Relaxed surfaces of GeMg3Br3 (Pm-3m)

Miller indices refer to the conventional cell with roughly a = 5.4 Å. A slab's termination, or an adsorbate's site, needn't be the most stable one. Unless it was free, the lattice is the bulk crystal's, which may come from another functional.

A (110) slab (18 Br, 6 Ge and 18 Mg atoms), relaxed in PBEsol with the first 20 atoms held:
42
Lattice="7.8065 0 0 0 11.04 0 0 0 26.0297" pbc="T T F"
Ge 0 0 11.063
Br 3.903 0 11.063
Mg 0 2.76 11.063
Ge 0 5.52 11.063
Br 3.903 5.52 11.063
Mg 0 8.28 11.063
Mg 1.952 0 13.015
Mg 5.855 0 13.015
Br 1.952 2.76 13.015
Br 5.855 2.76 13.015
Mg 1.952 5.52 13.015
Mg 5.855 5.52 13.015
Br 1.952 8.28 13.015
Br 5.855 8.28 13.015
Br 0 0 14.966
Ge 3.903 0 14.966
Mg 3.903 2.76 14.966
Br 0 5.52 14.966
Ge 3.903 5.52 14.966
Mg 3.903 8.28 14.966
Br 0 0.253 6.831
Br 2.015 4.533 7.375
Br 5.791 4.533 7.375
Mg 3.903 3.45 8.645
Ge 3.903 0.887 8.694
Br 2.05 8.36 8.714
Br 5.756 8.36 8.714
Mg 1.513 10.912 8.815
Mg 6.293 10.912 8.815
Mg 1.747 5.997 9.349
Mg 6.059 5.997 9.349
Mg 2.158 5.999 16.682
Mg 5.649 5.999 16.682
Mg 2.389 10.913 17.214
Mg 5.417 10.913 17.214
Ge 0 0.891 17.333
Br 1.853 8.361 17.32
Br 5.953 8.361 17.32
Mg 0 3.455 17.371
Br 1.887 4.53 18.651
Br 5.92 4.53 18.651
Br 3.903 0.257 19.198

A (110) slab (18 Br, 6 Ge and 18 Mg atoms), relaxed in PBEsol with the first 14 atoms held:
42
Lattice="7.8065 0 0 0 11.04 0 0 0 24.0781" pbc="T T F"
Mg 1.952 0 11.063
Mg 5.855 0 11.063
Br 1.952 2.76 11.063
Br 5.855 2.76 11.063
Mg 1.952 5.52 11.063
Mg 5.855 5.52 11.063
Br 1.952 8.28 11.063
Br 5.855 8.28 11.063
Br 0 0 13.015
Ge 3.903 0 13.015
Mg 3.903 2.76 13.015
Br 0 5.52 13.015
Ge 3.903 5.52 13.015
Mg 3.903 8.28 13.015
Br 1.88 2.76 6.758
Br 5.927 2.76 6.758
Br 1.88 8.28 6.758
Br 5.927 8.28 6.758
Mg 1.709 0 7.446
Mg 6.097 0 7.446
Mg 1.709 5.52 7.446
Mg 6.097 5.52 7.446
Br 3.903 0 8.692
Br 3.903 5.52 8.692
Mg 0 2.76 8.859
Mg 0 8.28 8.859
Ge 0 0 9.267
Ge 0 5.52 9.267
Mg 2.22 0 15.061
Mg 5.586 0 15.061
Br 1.956 2.76 15.072
Br 5.85 2.76 15.072
Mg 2.22 5.52 15.061
Mg 5.586 5.52 15.061
Br 1.956 8.28 15.072
Br 5.85 8.28 15.072
Mg 0 2.76 16.824
Mg 0 8.28 16.824
Br 3.903 0 17.045
Br 3.903 5.52 17.045
Ge 0 0 17.068
Ge 0 5.52 17.068

A (221) slab (36 Br, 12 Ge and 36 Mg atoms, net moment 0.8 μB), relaxed in PBEsol with the first 34 atoms held:
84
Lattice="7.8065 0 0 0 23.4194 0 0 0 25.36" pbc="T T F"
Mg 0 0 10.84
Br 1.952 5.855 10.84
Br 5.855 5.855 10.84
Mg 3.903 11.71 10.84
Br 1.952 17.565 10.84
Br 5.855 17.565 10.84
Ge 0 2.602 11.76
Br 3.903 2.602 11.76
Mg 1.952 8.457 11.76
Mg 5.855 8.457 11.76
Br 0 14.312 11.76
Ge 3.903 14.312 11.76
Mg 1.952 20.167 11.76
Mg 5.855 20.167 11.76
Mg 0 5.204 12.68
Br 1.952 11.059 12.68
Br 5.855 11.059 12.68
Mg 3.903 16.914 12.68
Br 1.952 22.769 12.68
Br 5.855 22.769 12.68
Mg 1.952 1.952 13.6
Mg 5.855 1.952 13.6
Ge 0 7.806 13.6
Br 3.903 7.806 13.6
Mg 1.952 13.661 13.6
Mg 5.855 13.661 13.6
Br 0 19.516 13.6
Ge 3.903 19.516 13.6
Br 1.952 4.554 14.52
Br 5.855 4.554 14.52
Mg 0 10.409 14.52
Br 1.952 16.263 14.52
Br 5.855 16.263 14.52
Mg 3.903 22.118 14.52
Br 2.309 22.912 6.421
Br 6.177 0.074 6.738
Br 3.032 7.242 6.864
Br 5.672 19.231 6.866
Br 7.708 4.004 7.808
Br 2.482 12.118 7.931
Mg 4.027 0.683 7.974
Br 4.663 15.553 7.97
Mg 6.197 21.38 8.048
Mg 2.523 9.505 8.112
Mg 1.794 21.467 8.352
Br 6.573 12.541 8.609
Mg 7.203 18.5 8.791
Br 0.188 8.7 8.886
Mg 5.968 10.171 8.896
Ge 0.929 16.305 8.919
Ge 3.837 3.013 9.107
Mg 3.887 6.677 9.22
Mg 2.772 14.401 9.344
Br 4.049 21.834 9.574
Mg 1.433 3.463 9.737
Mg 6.243 3.419 9.803
Ge 0.021 20.865 10.002
Ge 4.013 9.165 10.119
Mg 5.859 14.676 10.077
Ge 0.11 12.953 15.241
Mg 1.956 7.442 15.283
Ge 3.925 1.253 15.358
Mg 2.34 18.7 15.557
Mg 5.337 18.655 15.623
Br 0.145 0.284 15.786
Mg 6.676 7.718 16.016
Mg 7.79 15.442 16.14
Ge 7.74 19.106 16.253
Ge 4.832 5.814 16.441
Mg 2.064 11.947 16.464
Br 4.092 13.418 16.474
Mg 3.3 3.619 16.569
Br 2.67 9.577 16.751
Mg 5.697 0.652 17.008
Mg 6.426 12.613 17.248
Mg 2.293 0.738 17.312
Br 0.76 6.565 17.39
Br 6.385 10 17.429
Mg 0.123 21.435 17.386
Br 3.805 18.114 17.552
Br 1.768 2.887 18.494
Br 6.935 14.877 18.496
Br 2.274 22.045 18.622
Br 6.212 22.626 18.939

A (210) slab (30 Br, 10 Ge and 30 Mg atoms, net moment 0.8 μB), relaxed in PBEsol with the first 20 atoms held:
70
Lattice="11.04 0 0 -5.52 12.3431 0 0 0 26.6631" pbc="T T F"
Mg 0 4.937 12.097
Br 2.76 4.937 12.097
Mg 5.52 4.937 12.097
Br 8.28 4.937 12.097
Br 0 11.109 12.097
Br 5.52 11.109 12.097
Mg 0 1.234 13.332
Br 2.76 1.234 13.332
Mg 5.52 1.234 13.332
Br 8.28 1.234 13.332
Mg -2.76 7.406 13.332
Ge 0 7.406 13.332
Mg 2.76 7.406 13.332
Ge 5.52 7.406 13.332
Br 0 3.703 14.566
Br 5.52 3.703 14.566
Br -2.76 9.874 14.566
Mg 0 9.874 14.566
Br 2.76 9.874 14.566
Mg 5.52 9.874 14.566
Br -3.314 8.914 6.413
Br -0.08 1.99 6.752
Br 3.246 3.751 7.314
Ge 1.151 8.921 7.983
Br 7.773 4.057 8.081
Mg -1.435 9.533 8.052
Br -1.612 12.033 8.237
Br 7.81 0.047 8.424
Mg 0.94 3.563 8.494
Mg 6.601 8.304 8.527
Mg 3.526 10.042 8.664
Mg 5.34 3.83 8.759
Br 0.951 6.505 8.901
Mg 10.472 0.795 8.953
Br 4.942 6.533 9.196
Ge 6.103 10.764 9.455
Mg 5.679 0.284 9.948
Br -2.336 7.929 9.989
Mg 8.195 2.863 10.446
Ge 0.001 2.599 10.786
Mg 0.177 8.207 10.907
Mg 2.76 2.449 11.006
Ge 5.47 2.575 10.98
Br 2.646 9.174 11.038
Mg 5.181 8.606 11.159
Mg -0.247 6.048 15.429
Mg 5.492 6.081 15.693
Ge 5.462 0.142 15.76
Ge 5.548 12.148 15.807
Mg -2.744 12.272 15.763
Br 2.682 6.286 15.931
Br -2.758 6.503 16.011
Mg 2.724 12.262 16.082
Mg 5.176 2.519 16.957
Br 0.259 8.589 17.25
Mg 0.208 1.748 17.49
Br 8.852 2.612 17.51
Br 2.393 3.079 17.682
Ge 0.781 6.148 17.882
Mg -0.029 11.14 17.932
Mg 8.238 4.92 18.081
Ge 5.671 4.878 18.181
Mg -4.882 11.116 18.214
Mg 3.286 5.519 18.579
Br 2.359 11.458 18.664
Br -2.365 10.719 18.917
Mg 6.539 7.003 19.303
Br 5.218 9.076 19.507
Br 0.24 0.712 19.81
Br -1.95 6.591 19.799

A (211) slab (30 Br, 10 Ge and 30 Mg atoms, net moment 0.6 μB), relaxed in PBEsol with the first 20 atoms held:
70
Lattice="7.8065 0 0 0 19.1218 0 0 0 25.5877" pbc="T T F"
Mg 3.903 1.593 11.667
Ge 0 6.374 11.667
Br 3.903 6.374 11.667
Mg 3.903 11.154 11.667
Ge 0 15.935 11.667
Br 3.903 15.935 11.667
Br 1.952 3.187 12.794
Br 5.855 3.187 12.794
Mg 1.952 7.967 12.794
Mg 5.855 7.967 12.794
Br 1.952 12.748 12.794
Br 5.855 12.748 12.794
Mg 1.952 17.528 12.794
Mg 5.855 17.528 12.794
Br 0 0 13.921
Ge 3.903 0 13.921
Mg 0 4.78 13.921
Br 0 9.561 13.921
Ge 3.903 9.561 13.921
Mg 0 14.341 13.921
Br 3.903 10.137 6.702
Ge 0 1.155 7.19
Br 0 11.989 7.415
Br 1.85 16.664 7.644
Br 5.956 16.664 7.644
Br 1.941 6.62 8.218
Br 5.865 6.62 8.218
Mg 3.903 15.3 8.199
Mg 2.334 11.375 8.268
Mg 5.472 11.375 8.268
Mg 2.228 1.763 8.493
Mg 5.579 1.763 8.493
Br 0 3.375 8.606
Mg 0 7.675 9.44
Ge 3.903 3.431 9.485
Ge 3.903 13.082 9.493
Mg 0 17.273 9.454
Mg 1.929 5.053 10.322
Mg 5.877 5.053 10.322
Br 1.861 9.786 10.295
Br 5.946 9.786 10.295
Br 1.887 0.029 10.448
Br 5.919 0.029 10.448
Mg 1.922 14.399 10.72
Mg 5.884 14.399 10.72
Mg 2.056 11.175 14.879
Mg 5.75 11.175 14.879
Br 2.02 15.698 15.183
Br 5.786 15.698 15.183
Mg 2.009 0.834 15.497
Mg 5.798 0.834 15.497
Br 2.036 6.442 15.485
Br 5.771 6.442 15.485
Ge 0 2.641 15.753
Ge 0 12.45 16.062
Mg 3.903 17.523 16.102
Mg 3.903 8.467 16.246
Mg 1.889 4.212 16.529
Mg 5.917 4.212 16.529
Br 3.903 12.324 16.83
Mg 1.682 14.028 17.198
Mg 6.125 14.028 17.198
Mg 0 10.224 17.351
Br 3.903 3.185 17.604
Br 2.019 18.497 17.579
Br 5.788 18.497 17.579
Br 2.077 9.025 18.078
Br 5.729 9.025 18.078
Br 0 3.889 18.309
Ge 3.903 14.361 18.57
